Relaxed point defects in Zr3ON (R-3)

Each is one defect in a periodic cell, named by the atoms that it adds and removes. Nearby atoms may have rearranged, and its site needn't be the most stable one. Unless it was free, the lattice is the bulk crystal's, which may come from another functional.

One interstitial He atom (HeN14O14Zr42), relaxed in r2SCAN with the lattice free:
71
Lattice="5.6545 6.5189 5.2467 8.483 -1.6296 -5.2482 -2.8242 8.1408 -5.2404" pbc="T T T"
N 5.672 6.521 -7.911
Zr 9.395 9.808 -6.679
Zr 6.638 1.661 -6.563
Zr 6.574 4.91 -6.553
Zr 3.796 6.536 -6.559
Zr 0.953 8.111 -6.569
Zr 6.6 8.113 -6.572
O 2.822 4.897 -5.309
O 8.483 4.889 -5.313
O 5.641 9.774 -5.31
O 8.481 1.637 -5.149
O 0.004 6.52 -5.144
O 5.663 6.53 -5.143
O 8.524 11.367 -5.136
He 9.327 9.533 -4.435
Zr 7.509 -0.006 -3.893
Zr 4.753 1.607 -3.89
Zr 1.888 3.295 -3.895
Zr 7.538 3.297 -3.892
Zr 10.324 4.846 -3.901
Zr 4.687 4.868 -3.895
Zr 1.917 6.498 -3.89
Zr 7.595 6.533 -3.888
Zr -0.925 8.187 -3.893
Zr 4.692 8.163 -3.884
Zr 1.854 9.762 -3.893
Zr 4.725 11.407 -3.887
Zr 10.47 11.455 -3.863
Zr 10.475 8.017 -3.804
Zr 7.37 9.758 -3.848
N 0.011 3.259 -2.662
N 5.656 3.262 -2.673
N 11.302 3.274 -2.684
N 2.822 8.15 -2.659
N 8.505 8.202 -2.681
N 5.66 13.031 -2.658
N -0.007 9.766 -2.551
N 5.661 0.002 -2.546
N 2.828 4.887 -2.547
N 8.485 4.888 -2.545
N 5.628 9.778 -2.535
N 11.277 9.788 -2.546
Zr 0.911 1.647 -1.319
Zr 6.57 1.654 -1.324
Zr 3.806 3.28 -1.333
Zr 9.454 3.29 -1.319
Zr 0.944 4.858 -1.327
Zr 6.599 4.862 -1.333
Zr 12.243 4.878 -1.331
Zr 3.732 6.53 -1.321
Zr 9.399 6.528 -1.309
Zr 0.976 8.167 -1.315
Zr 6.626 8.151 -1.305
Zr 3.773 9.746 -1.321
Zr 9.431 9.738 -1.279
Zr 6.562 11.426 -1.305
Zr 3.807 13.064 -1.316
O 2.837 1.641 -0.076
O 5.659 6.511 -0.071
O 11.313 6.516 -0.059
O 2.794 11.397 -0.075
O 5.65 3.269 0.091
O 2.846 8.124 0.107
O 8.492 8.145 0.101
Zr 1.91 3.252 1.338
Zr 4.722 4.933 1.347
Zr 10.38 4.901 1.359
Zr 7.524 6.506 1.356
Zr 4.788 8.132 1.352
Zr 4.686 11.388 1.359
N 5.659 6.529 2.7
